Relaxed point defects in GeSiO4 (P3121)

Each is one defect in a periodic cell, named by the atoms that it adds and removes. Nearby atoms may have rearranged, and its site needn't be the most stable one. Unless it was free, the lattice is the bulk crystal's, which may come from another functional.

Ge in place of one O atom (Ge13O47Si12, charge -3, atomic moments summing to 0.8 μB), loosely relaxed in r2SCAN:
72
Lattice="9.8997 0 0 4.9498 8.5734 0 0 0 11.0593" pbc="T T T"
Ge 11.151 2.251 0.06
O 7.955 2.181 0.248
O 2.896 2.567 0.584
O 10.358 6.708 0.565
O 5.365 6.906 0.568
O 5.3 1.683 1.17
O 7.722 6.051 1.332
O 10.218 1.685 1.44
O 12.724 6.011 1.355
Si 8.62 1.942 1.711
Si 3.798 1.886 1.763
Si 6.209 6.295 1.835
Si 11.177 6.152 1.863
O 3.204 0.474 2.247
O 5.598 4.844 2.245
O 8.075 0.511 2.276
O 10.673 4.731 2.378
O 8.28 3.25 2.571
O 3.784 2.901 3.036
O 11.065 7.276 3.037
O 6.138 7.286 3.083
Ge 4.73 4.238 3.64
Ge 2.077 0.186 3.688
Ge 9.582 3.993 3.662
Ge 12.105 8.533 3.664
O 8.696 5.484 4.195
O 6.246 1.316 4.28
O 3.715 5.511 4.271
Ge 10.177 1.684 4.668
O 8.133 7.988 4.891
O 5.739 3.759 4.984
O 13.064 7.922 4.986
Si 8.771 6.588 5.371
Si 6.38 2.363 5.53
Si 3.834 6.551 5.517
O 11.088 4.544 5.91
O 5.383 6.832 5.936
O 10.241 6.954 5.939
O 7.842 2.739 6.03
O 3.196 2.76 6.094
Si 11.461 2.983 6.115
O 7.957 5.988 6.686
O 5.587 1.694 6.787
O 13.002 6.049 6.851
Ge 11.221 6.011 7.104
Ge 9.084 1.949 7.206
Ge 6.345 6.224 7.279
Ge 3.983 1.932 7.419
O 10.937 2.343 7.54
O 5.663 4.743 7.922
O 3.219 0.457 7.962
O 8.356 0.483 7.969
O 11.246 7.401 8.316
O 10.721 4.937 8.408
O 8.646 3.125 8.543
O 6.304 7.345 8.636
O 3.921 2.995 8.82
Si 12.162 8.516 8.967
Si 9.574 4.224 9.245
Si 4.817 4.278 9.222
Si 7.24 8.544 9.199
O 6.15 1.099 9.491
O 3.82 5.412 9.771
O 8.516 5.359 9.779
O 1.271 1.027 9.869
O 12.929 8.035 10.347
O 5.823 3.826 10.413
O 8.237 8.082 10.392
O 10.374 3.702 10.578
Ge 6.279 2.188 10.85
Ge 13.637 6.615 11.042
Ge 8.719 6.537 11.051
